Relaxed crystal structures

Cr8Ni3Zn (C2/m), relaxed in r2SCAN:
{"group": "C2/m", "cell": {"a": 8.104, "b": 5.963, "c": 12.248, "beta": 89.46}, "sites": [["Zn", "4i", 0.1293, 0, 0.0702], ["Ni", "4i", 0.6351, 0, 0.083], ["Ni", "8j", 0.3826, 0.2358, 0.0815], ["Cr", "4i", 0.8771, 0, 0.2399], ["Cr", "4i", 0.3798, 0, 0.2445], ["Cr", "8j", 0.1284, 0.25, 0.2439], ["Cr", "4i", 0.1259, 0, 0.4139], ["Cr", "4i", 0.6266, 0, 0.4142], ["Cr", "8j", 0.3762, 0.2504, 0.4141]]}

Cr8Ni3Al (C2/m), relaxed in r2SCAN:
{"group": "C2/m", "cell": {"a": 8.11, "b": 5.923, "c": 12.329, "beta": 89.17}, "sites": [["Al", "4i", 0.1378, 0, 0.0696], ["Ni", "4i", 0.6393, 0, 0.083], ["Ni", "8j", 0.3895, 0.2397, 0.0813], ["Cr", "4i", 0.8803, 0, 0.2421], ["Cr", "4i", 0.3807, 0, 0.2458], ["Cr", "8j", 0.1311, 0.2501, 0.2449], ["Cr", "4i", 0.1267, 0, 0.4144], ["Cr", "4i", 0.6273, 0, 0.4146], ["Cr", "8j", 0.377, 0.2503, 0.4146]]}

Cr8MnNi3 (C2/m), relaxed in r2SCAN:
{"group": "C2/m", "cell": {"a": 8.194, "b": 5.915, "c": 12.302, "beta": 88.6}, "sites": [["Mn", "4i", 0.1397, 0, 0.0718], ["Ni", "4i", 0.6562, 0, 0.0826], ["Ni", "8j", 0.3987, 0.2295, 0.0818], ["Cr", "4i", 0.881, 0, 0.2405], ["Cr", "4i", 0.387, 0, 0.247], ["Cr", "8j", 0.134, 0.2475, 0.2442], ["Cr", "4i", 0.1276, 0, 0.4144], ["Cr", "4i", 0.6287, 0, 0.4151], ["Cr", "8j", 0.3782, 0.2504, 0.4143]]}
